Relaxed surfaces of NbTa2 (Fmmm)

Miller indices refer to the conventional cell with roughly a = 3.3 Å, b = 4.7 Å, c = 14.0 Å. A slab's termination, or an adsorbate's site, needn't be the most stable one. Unless it was free, the lattice is the bulk crystal's, which may come from another functional.

A (001) slab (2 Nb and 4 Ta atoms), relaxed in r2SCAN with the first 2 atoms held:
6
Lattice="2.8609 0 0 -0.9604 2.6949 0 0 0 26.5964" pbc="T T F"
Nb 0 0 12.125
Ta 0.95 1.347 14.471
Ta 0 0 7.55
Ta 0.95 1.347 9.784
Ta 0 0 16.796
Nb 0.95 1.347 19.039

A (010) slab (7 Nb and 14 Ta atoms), relaxed in r2SCAN:
21
Lattice="3.2976 0 0 -1.6488 7.0213 0 0 0 28.9278" pbc="T T F"
Nb 0 0 7.577
Ta 1.649 2.359 7.558
Ta 0 4.663 7.558
Nb 1.649 0 9.788
Ta 0 2.35 9.79
Ta 1.649 4.672 9.79
Nb 0 0 12.134
Ta 1.649 2.349 12.13
Ta 0 4.672 12.13
Nb 1.649 0 14.464
Ta 0 2.345 14.464
Ta 1.649 4.676 14.464
Nb 0 0 16.793
Ta 1.649 2.349 16.798
Ta 0 4.672 16.798
Nb 1.649 0 19.14
Ta 0 2.35 19.138
Ta 1.649 4.672 19.138
Nb 0 0 21.351
Ta 1.649 2.359 21.37
Ta 0 4.663 21.37

A (113) slab (7 Nb and 14 Ta atoms), relaxed in r2SCAN:
21
Lattice="2.8609 0 0 0.0101 8.1018 0 0 0 28.9187" pbc="T T F"
Nb 1.864 6.781 7.545
Ta 0.98 1.373 7.561
Ta 2.863 4.052 7.575
Ta 2.849 0.022 9.788
Ta 1.902 2.714 9.797
Nb 0.942 5.425 9.786
Ta 0.938 1.363 12.126
Nb 2.851 4.073 12.131
Ta 1.895 6.777 12.124
Ta 2.84 0.016 14.455
Nb 1.89 2.724 14.459
Ta 0.941 5.431 14.464
Nb 0.929 1.374 16.787
Ta 2.842 4.084 16.793
Ta 1.896 6.772 16.795
Nb 2.839 0.022 19.133
Ta 1.879 2.733 19.122
Ta 0.931 5.425 19.131
Ta 0.918 1.395 21.343
Ta 2.801 4.074 21.358
Nb 1.927 6.768 21.374

A (111) slab (6 Nb and 12 Ta atoms), relaxed in r2SCAN with the first 8 atoms held:
18
Lattice="2.8609 0 0 -0.9502 7.1495 0 0 0 29.8983" pbc="T T F"
Ta -0.01 1.542 11.862
Nb -0.01 6.134 12.743
Ta 0.94 3.575 13.624
Ta 1.89 1.035 14.509
Nb 1.89 5.626 15.39
Ta -0.02 3.068 16.271
Ta 0.93 0.527 17.155
Nb 0.93 5.118 18.036
Nb 1.779 7.06 7.689
Ta -0.05 4.621 8.396
Ta 0.966 2.052 9.205
Nb 0.924 6.635 10.144
Ta 1.893 4.063 10.971
Ta 1.862 2.59 18.948
Ta 2.805 0.008 19.752
Nb -0.044 4.584 20.735
Ta 0.861 1.978 21.52
Ta 0.897 6.723 22.229

A (001) slab (2 Nb and 4 Ta atoms), relaxed in RPBE with the first 2 atoms held:
6
Lattice="2.8899 0 0 -0.971 2.7219 0 0 0 26.6951" pbc="T T F"
Nb 0 0 12.166
Ta 0.959 1.361 14.529
Ta 0 0 7.547
Ta 0.959 1.361 9.802
Ta 0 0 16.881
Nb 0.959 1.361 19.137

A (001) slab with CO added as an adsorbate (1 C, 8 Nb, 1 O and 16 Ta atoms), relaxed in RPBE with the first 16 atoms held:
26
Lattice="5.7798 0 0 -1.942 5.4438 0 0 0 26.6951" pbc="T T F"
Nb 0.959 1.361 6.308
Nb 3.849 1.361 6.308
Nb -0.012 4.083 6.308
Nb 2.878 4.083 6.308
Ta 0 0 8.564
Ta 2.89 0 8.564
Ta -0.971 2.722 8.564
Ta 1.919 2.722 8.564
Ta 0.959 1.361 10.916
Ta 3.849 1.361 10.916
Ta -0.012 4.083 10.916
Ta 2.878 4.083 10.916
Nb 0 0 13.279
Nb 2.89 0 13.279
Nb -0.971 2.722 13.279
Nb 1.919 2.722 13.279
Ta 0.955 1.363 15.649
Ta 3.842 1.366 15.647
Ta -0.009 4.081 15.619
Ta 2.875 4.086 15.649
Ta 1.962 2.691 17.91
Ta 5.77 0.007 18.007
Ta -0.916 2.756 17.959
Ta 0.935 5.381 17.959
C 4.43 0.952 19.206
O 3.337 1.722 19.431

A (001) slab with CO added as an adsorbate (1 C, 8 Nb, 1 O and 16 Ta atoms), relaxed in RPBE with the first 16 atoms held:
26
Lattice="5.7798 0 0 -1.942 5.4438 0 0 0 26.6951" pbc="T T F"
Nb 0.959 1.361 6.308
Nb 3.849 1.361 6.308
Nb -0.012 4.083 6.308
Nb 2.878 4.083 6.308
Ta 0 0 8.564
Ta 2.89 0 8.564
Ta -0.971 2.722 8.564
Ta 1.919 2.722 8.564
Ta 0.959 1.361 10.916
Ta 3.849 1.361 10.916
Ta -0.012 4.083 10.916
Ta 2.878 4.083 10.916
Nb 0 0 13.279
Nb 2.89 0 13.279
Nb -0.971 2.722 13.279
Nb 1.919 2.722 13.279
Ta 0.956 1.368 15.524
Ta 3.847 1.369 15.635
Ta 2.885 4.091 15.597
Ta -0.012 4.096 15.719
Ta 1.743 2.569 17.876
Ta 3.116 0.002 17.969
Ta 0.133 0.169 17.97
Ta 4.615 2.714 18.078
C 2.814 3.973 18.964
O 4.019 4.186 19.611
